Relaxed surfaces of BiNbReO6 (P-1)

Miller indices refer to the conventional cell with roughly a = 4.9 Å, b = 5.6 Å, c = 8.6 Å, alpha = 90.2°, beta = 106.5°, gamma = 90.0°. A slab's termination, or an adsorbate's site, needn't be the most stable one. Unless it was free, the lattice is the bulk crystal's, which may come from another functional.

A (001) slab (8 Bi, 8 Nb, 48 O and 8 Re atoms), relaxed in r2SCAN:
72
Lattice="4.9472 0 0 -0.0452 11.1337 0 0 0 31.287" pbc="T T F"
Bi 2.222 4.326 8.026
Bi 2.2 9.893 8.026
O 3.02 2.278 8.33
O 2.997 7.845 8.33
O 4.067 4.902 8.686
O 4.044 10.468 8.686
O 1.45 0.296 9.602
O 1.08 3.318 9.623
O 1.427 5.862 9.602
O 1.057 8.885 9.623
Nb 2.465 1.877 10.044
Nb 2.442 7.444 10.044
Re 4.925 4.77 10.447
Re 4.902 10.336 10.447
O 3.918 0.85 10.908
O 3.896 6.417 10.908
O 3.461 3.487 11.002
O 3.438 9.054 11.002
O 1.508 1.824 11.922
O 1.485 7.391 11.922
O 1.093 4.499 12.101
O 1.07 10.066 12.101
Re 0.04 0.549 12.586
Re 0.018 6.115 12.586
Nb 2.61 3.352 12.861
Nb 2.587 8.918 12.861
O 3.935 2.054 13.365
O 3.601 4.899 13.356
O 3.913 7.621 13.365
O 3.578 10.466 13.356
O 0.84 0.283 14.438
O 0.817 5.85 14.438
O 1.712 3.115 14.556
O 1.69 8.682 14.556
Bi 0.101 4.046 15.634
Bi 0.079 9.613 15.634
Bi 2.337 1.154 15.653
Bi 2.315 6.72 15.653
O 0.726 2.084 16.731
O 0.704 7.651 16.731
O 1.599 4.916 16.849
O 1.576 10.483 16.849
O 3.785 0.3 17.931
O 3.45 3.145 17.922
O 3.762 5.867 17.931
O 3.428 8.712 17.922
Nb 4.776 1.848 18.426
Nb 4.753 7.415 18.426
Re 2.398 4.651 18.701
Re 2.375 10.218 18.701
O 1.346 0.7 19.186
O 1.323 6.267 19.186
O 0.931 3.376 19.365
O 0.908 8.942 19.365
O 3.925 1.713 20.285
O 3.902 7.28 20.285
O 3.468 4.35 20.379
O 3.445 9.916 20.379
Re 2.461 0.43 20.84
Re 2.439 5.996 20.84
Nb 4.921 3.323 21.243
Nb 4.899 8.889 21.243
O 1.359 1.881 21.664
O 0.989 4.904 21.685
O 1.336 7.448 21.664
O 0.966 10.471 21.685
O 3.319 0.298 22.601
O 3.296 5.865 22.601
O 4.366 2.922 22.957
O 4.343 8.489 22.957
Bi 0.216 0.874 23.261
Bi 0.193 6.44 23.261

A (001) slab (8 Bi, 8 Nb, 48 O and 8 Re atoms), relaxed in r2SCAN with the first 36 atoms held:
72
Lattice="4.9472 0 0 -0.0452 11.1337 0 0 0 31.4637" pbc="T T F"
Re 4.915 4.772 11.649
Re 4.893 10.339 11.649
O 3.888 0.84 12.145
O 3.866 6.407 12.145
O 3.4 3.529 12.246
O 3.378 9.096 12.246
O 1.516 1.793 13.221
O 1.493 7.36 13.221
O 1.028 4.482 13.321
O 1.005 10.049 13.321
Re 0.001 0.55 13.817
Re -0.022 6.117 13.817
Nb 2.615 3.39 14.107
Nb 2.592 8.956 14.107
O 3.936 2.096 14.596
O 3.543 4.954 14.613
O 3.913 7.663 14.596
O 3.521 10.52 14.613
O 0.805 0.288 15.676
O 0.782 5.855 15.676
O 1.696 3.122 15.787
O 1.673 8.689 15.787
Bi 2.332 1.154 16.844
Bi 2.31 6.721 16.844
Bi 0.106 4.046 16.909
Bi 0.084 9.612 16.909
O 0.743 2.077 17.966
O 0.72 7.644 17.966
O 1.634 4.912 18.077
O 1.611 10.479 18.077
O 3.843 0.246 19.14
O 3.82 5.813 19.14
O 3.45 3.103 19.157
O 3.427 8.67 19.157
Nb 4.771 1.81 19.646
Nb 4.748 7.377 19.646
O 3.693 0.308 7.3
O 3.67 5.875 7.3
Bi 2.868 4.167 8.236
Bi 2.845 9.733 8.236
Bi 4.909 1.191 8.728
Bi 4.887 6.758 8.728
O 3.241 2.151 9.645
O 3.218 7.718 9.645
O 4.117 5.001 9.792
O 4.094 10.568 9.792
O 1.318 0.421 10.866
O 0.978 3.234 10.89
O 1.296 5.988 10.866
O 0.955 8.801 10.89
Nb 2.319 1.978 11.338
Nb 2.296 7.545 11.338
Re 2.43 4.582 19.919
Re 2.408 10.149 19.919
O 1.375 0.659 20.409
O 0.98 3.37 20.42
O 1.352 6.226 20.409
O 0.957 8.936 20.42
O 3.948 1.612 21.529
O 3.926 7.179 21.529
O 3.517 4.369 21.629
O 3.494 9.936 21.629
Re 2.336 0.323 22.009
Re 2.313 5.89 22.009
Nb 0.015 3.1 22.62
Nb -0.008 8.667 22.62
O 1.506 1.83 22.757
O 1.484 7.397 22.757
O 1.173 4.755 22.852
O 1.15 10.322 22.851
O 4.204 3.044 24.138
O 4.182 8.611 24.138
